Relaxed structures from a DFT study of cleavage through a sheet of Mg on Rh sites in the (111) plane of Rh (Fm-3m); 4.0 Mg per nm² or 1 per 4 primitive cells of the plane, neutral cell, cut between atomic planes 2.19 Å apart

They can include metastable forms, forms that only their symmetry keeps from distorting, and reference structures, such as a clean host or a free molecule. Many lattices were held, and may come from another functional. Learned potentials proposed many of the starting structures, and made any amorphous part.

A slab (1 Mg and 27 Rh atoms), relaxed in r2SCAN with the first 4 atoms held:
28
Lattice="5.3743 0 0 2.6871 4.6543 0 0 0 25.7" pbc="T T F"
Rh 1.344 0.776 12.832
Rh 4.031 0.776 12.832
Rh 2.688 3.103 12.832
Rh 5.375 3.103 12.832
Rh 1.344 0.776 6.295
Rh 4.031 0.776 6.299
Rh 2.688 3.102 6.299
Rh 5.374 3.102 6.299
Rh 2.688 1.552 8.443
Rh 5.374 1.552 8.443
Rh 4.031 3.878 8.443
Rh 6.718 3.878 8.444
Rh 0.002 0.001 10.618
Rh 2.686 0.001 10.618
Rh 1.344 2.325 10.618
Rh 4.031 2.327 10.627
Rh 2.687 1.551 15.043
Rh 5.375 1.551 15.043
Rh 4.031 3.879 15.043
Rh 6.718 3.878 14.996
Rh 0.006 0.003 17.22
Rh 2.682 0.003 17.22
Rh 1.344 2.32 17.22
Rh 4.031 2.327 17.236
Rh 4.031 0.783 19.359
Rh 2.694 3.099 19.359
Rh 5.368 3.099 19.359
Mg 1.344 0.776 19.687

A periodic cell of the crystal with a sheet of the guest (MgRh27), relaxed in r2SCAN:
{"group": "R-3m", "cell": {"a": 5.374, "c": 46.254}, "sites": [["Mg", "3a", 0, 0, 0], ["Rh", "6c", 0, 0, 0.1429], ["Rh", "6c", 0, 0, 0.2863], ["Rh", "6c", 0, 0, 0.4294], ["Rh", "9e", 0, 0.5, 0], ["Rh", "18h", 0.0001, 0.5, 0.4285], ["Rh", "18h", 0.0002, 0.5001, 0.8571], ["Rh", "18h", 0.0029, 0.5014, 0.2853]]}
